Relaxed structures: P42/mnm ZnF2(101) on C2/m Ga2O3(100)

2 cells of ZnF2(101) on 3 of Ga2O3(100), with [10-1] along [001]; the film is strained by +3.1% and −2.6% in the plane and −0.1% along its normal. The learned potential PET-MAD placed the film on the substrate, for up to three pairs of terminations. DFT then relaxed up to 6 Å on each side of the interface, with the rest of the substrate held and the rest of the film rigid, and the same atoms of each slab alone.

The interface (56 F, 48 Ga, 72 O and 28 Zn atoms), relaxed in r2SCAN+rVV10:
204
Lattice="0 5.807 0 -9.119 0 0 0 0 53.76" pbc="T T F"
O -7.601 1.219 6.626
O -4.562 1.219 6.626
O -1.522 1.219 6.626
O -7.599 4.522 6.645
O -4.56 4.522 6.645
O -1.52 4.522 6.645
Ga -6.081 5.777 6.903
Ga -3.042 5.777 6.903
Ga -0.002 5.777 6.903
Ga -7.6 2.866 7.504
Ga -4.56 2.866 7.504
Ga -1.52 2.866 7.504
O -6.08 2.854 8.566
O -3.04 2.854 8.566
O -0.001 2.854 8.566
O -6.079 5.8 8.794
O -3.04 5.8 8.794
O 0 5.8 8.794
Ga -7.599 5.769 9.809
Ga -4.559 5.769 9.809
Ga -1.52 5.769 9.809
Ga -6.081 2.958 10.515
Ga -3.042 2.958 10.515
Ga -0.002 2.958 10.515
O -7.601 4.153 10.649
O -4.561 4.153 10.649
O -1.522 4.153 10.649
O -7.6 1.573 10.719
O -4.561 1.573 10.719
O -1.521 1.573 10.719
O -6.079 2.749 12.538
O -3.04 2.749 12.538
O 0 2.749 12.538
O -6.079 0.141 12.626
O -3.04 0.141 12.626
O 0 0.141 12.626
Ga -7.599 1.353 12.706
Ga -4.559 1.353 12.706
Ga -1.52 1.353 12.706
Ga -6.079 4.341 13.514
Ga -3.04 4.341 13.514
Ga 0 4.341 13.514
O -7.599 1.485 14.636
O -4.559 1.485 14.636
O -1.52 1.485 14.636
O -7.599 4.299 14.553
O -4.559 4.299 14.553
O -1.52 4.299 14.553
Ga -6.079 1.442 15.675
Ga -3.04 1.442 15.675
Ga 0 1.442 15.675
Ga -7.599 4.431 16.483
Ga -4.559 4.431 16.483
Ga -1.52 4.431 16.483
O -6.079 5.643 16.563
O -3.04 5.643 16.563
O 0 5.643 16.563
O -6.079 3.035 16.651
O -3.04 3.035 16.651
O 0 3.035 16.651
O -7.599 4.206 18.479
O -4.559 4.206 18.479
O -1.52 4.206 18.479
O -7.599 1.599 18.567
O -4.559 1.599 18.567
O -1.52 1.599 18.567
Ga -6.079 2.811 18.647
Ga -3.04 2.811 18.647
Ga 0 2.811 18.647
Ga -7.599 5.799 19.455
Ga -4.559 5.799 19.455
Ga -1.52 5.799 19.455
O -6.079 5.756 20.494
O -3.04 5.756 20.494
O 0 5.756 20.494
O -6.079 2.943 20.578
O -3.04 2.943 20.578
O 0 2.943 20.578
Ga -7.599 2.9 21.616
Ga -4.559 2.9 21.616
Ga -1.52 2.9 21.616
Ga -6.079 0.081 22.424
Ga -3.04 0.081 22.424
Ga 0 0.081 22.424
O -7.599 1.293 22.504
O -4.559 1.293 22.504
O -1.52 1.293 22.504
O -7.599 4.492 22.592
O -4.559 4.492 22.592
O -1.52 4.492 22.592
O -6.1 5.664 24.406
O -3.012 5.661 24.411
O -0.006 5.676 24.43
O -9.11 3.079 24.511
O -6.108 3.09 24.488
O -3.019 3.088 24.467
Ga -7.609 4.297 24.618
Ga -4.561 4.268 24.586
Ga -1.508 4.282 24.612
Ga -6.114 1.47 25.313
Ga -3 1.472 25.302
Ga -9.116 1.471 25.377
O -4.553 1.443 26.244
O -7.601 1.386 26.402
O -1.518 1.49 26.401
O -4.561 4.391 26.494
O -7.621 4.405 26.586
O -1.499 4.371 26.578
Ga -6.067 4.319 27.577
Ga -3.052 4.441 27.568
Ga -0.004 4.372 27.682
Ga -4.554 1.473 28.104
O -3.076 0.289 28.348
Ga -7.574 1.428 28.315
Ga -1.539 1.506 28.313
O -6.041 2.644 28.313
O -5.899 0.122 28.52
O -3.204 2.829 28.508
O -0.039 0.19 28.602
O -9.074 2.734 28.569
F -1.801 4.323 30.044
F -7.144 4.362 30.036
F -7.318 1.326 30.229
F -1.849 1.577 30.226
Zn -3.244 3.03 30.617
Zn -5.817 5.739 30.626
Zn -0.881 5.803 30.837
Zn -8.154 2.98 30.871
F -4.692 1.651 31.18
F -4.353 4.566 31.344
F -0.014 1.586 31.838
F -8.992 4.499 31.838
F -2.512 3.04 32.548
F -6.499 0.129 32.553
F -2.071 0.149 32.567
F -6.919 3.08 32.565
Zn -5.606 1.791 33.27
Zn -3.389 4.694 33.31
Zn -1.148 1.764 33.417
Zn -7.868 4.676 33.44
F -4.259 0.571 34.106
F -4.738 3.455 34.115
F -8.858 0.48 34.213
F -0.149 3.385 34.204
F -6.514 1.842 35.196
F -1.954 1.842 35.196
F -7.041 4.746 35.198
F -2.481 4.746 35.198
Zn -7.919 0.635 35.971
Zn -3.359 0.635 35.971
Zn -5.636 3.537 35.968
Zn -1.077 3.537 35.968
F -8.794 2.33 36.744
F -4.234 2.33 36.744
F -4.759 5.23 36.743
F -0.199 5.23 36.743
F -7.041 0.734 37.798
F -2.481 0.734 37.798
F -6.514 3.637 37.796
F -1.954 3.637 37.796
Zn -7.919 2.43 38.571
Zn -3.359 2.43 38.571
Zn -5.636 5.332 38.568
Zn -1.077 5.332 38.568
F -4.759 1.218 39.343
F -0.199 1.218 39.343
F -8.794 4.125 39.344
F -4.234 4.125 39.344
F -7.041 2.529 40.398
F -2.481 2.529 40.398
F -6.514 5.431 40.396
F -1.954 5.431 40.396
Zn -5.636 1.32 41.168
Zn -1.077 1.32 41.168
Zn -7.919 4.224 41.171
Zn -3.359 4.224 41.171
F -8.794 0.113 41.944
F -4.234 0.113 41.944
F -4.759 3.013 41.943
F -0.199 3.013 41.943
F -6.535 1.413 42.984
F -1.975 1.413 42.984
F -7.015 4.316 42.984
F -2.455 4.316 42.984
Zn -7.874 0.169 43.778
Zn -3.315 0.169 43.778
Zn -5.678 3.071 43.776
Zn -1.119 3.071 43.776
F -8.829 1.831 44.474
F -4.269 1.831 44.474
F -4.725 4.734 44.474
F -0.166 4.734 44.474
F -6.986 0.291 45.63
F -2.427 0.291 45.63
F -6.565 3.193 45.63
F -2.005 3.193 45.63
Zn -8.077 2.035 46.314
Zn -3.518 2.035 46.314
Zn -5.477 4.937 46.313
Zn -0.917 4.937 46.313
F -4.684 0.713 47.109
F -0.124 0.713 47.109
F -8.869 3.617 47.108
F -4.309 3.617 47.108

The strained slab of P42/mnm ZnF2(101) alone (56 F and 28 Zn atoms), relaxed in r2SCAN+rVV10:
84
Lattice="0 5.807 0 -9.119 0 0 0 0 30.24" pbc="T T F"
F -6.961 1.254 6.582
F -2.401 1.254 6.582
F -6.588 4.158 6.581
F -2.029 4.158 6.58
Zn -7.755 2.834 7.376
Zn -3.195 2.834 7.376
Zn -5.793 5.736 7.374
Zn -1.233 5.736 7.375
F -4.703 1.664 8.06
F -0.143 1.665 8.06
F -8.844 4.568 8.061
F -4.285 4.569 8.061
F -6.547 0.124 9.215
F -1.988 0.123 9.216
F -7.004 3.029 9.217
F -2.444 3.029 9.217
Zn -5.596 1.786 9.913
Zn -1.036 1.786 9.913
Zn -7.956 4.691 9.915
Zn -3.397 4.691 9.915
F -8.817 0.541 10.707
F -4.257 0.541 10.707
F -4.736 3.445 10.704
F -0.177 3.445 10.704
F -6.514 1.844 11.747
F -1.955 1.844 11.747
F -7.041 4.749 11.749
F -2.482 4.749 11.749
Zn -7.919 0.637 12.522
Zn -3.359 0.637 12.522
Zn -5.636 3.54 12.519
Zn -1.077 3.54 12.519
F -8.794 2.333 13.295
F -4.234 2.333 13.295
F -4.759 5.233 13.294
F -0.199 5.233 13.294
F -7.041 0.736 14.349
F -2.482 0.736 14.349
F -6.514 3.639 14.347
F -1.955 3.639 14.347
Zn -7.919 2.432 15.122
Zn -3.359 2.432 15.122
Zn -5.636 5.334 15.119
Zn -1.077 5.334 15.119
F -4.759 1.22 15.893
F -0.199 1.22 15.893
F -8.794 4.127 15.895
F -4.234 4.127 15.895
F -7.041 2.531 16.949
F -2.482 2.531 16.949
F -6.514 5.434 16.947
F -1.955 5.434 16.947
Zn -5.636 1.322 17.719
Zn -1.077 1.322 17.719
Zn -7.919 4.227 17.722
Zn -3.359 4.227 17.722
F -8.794 0.115 18.495
F -4.234 0.115 18.495
F -4.759 3.015 18.494
F -0.199 3.015 18.494
F -6.535 1.416 19.535
F -1.976 1.416 19.535
F -7.015 4.318 19.535
F -2.455 4.318 19.535
Zn -7.874 0.171 20.329
Zn -3.315 0.171 20.329
Zn -5.679 3.074 20.327
Zn -1.119 3.074 20.327
F -8.829 1.834 21.025
F -4.27 1.834 21.025
F -4.725 4.737 21.024
F -0.166 4.737 21.024
F -6.987 0.294 22.181
F -2.427 0.294 22.181
F -6.565 3.196 22.181
F -2.006 3.196 22.181
Zn -8.077 2.038 22.865
Zn -3.518 2.038 22.865
Zn -5.477 4.94 22.864
Zn -0.918 4.94 22.864
F -4.684 0.716 23.66
F -0.124 0.716 23.66
F -8.869 3.62 23.659
F -4.309 3.62 23.659
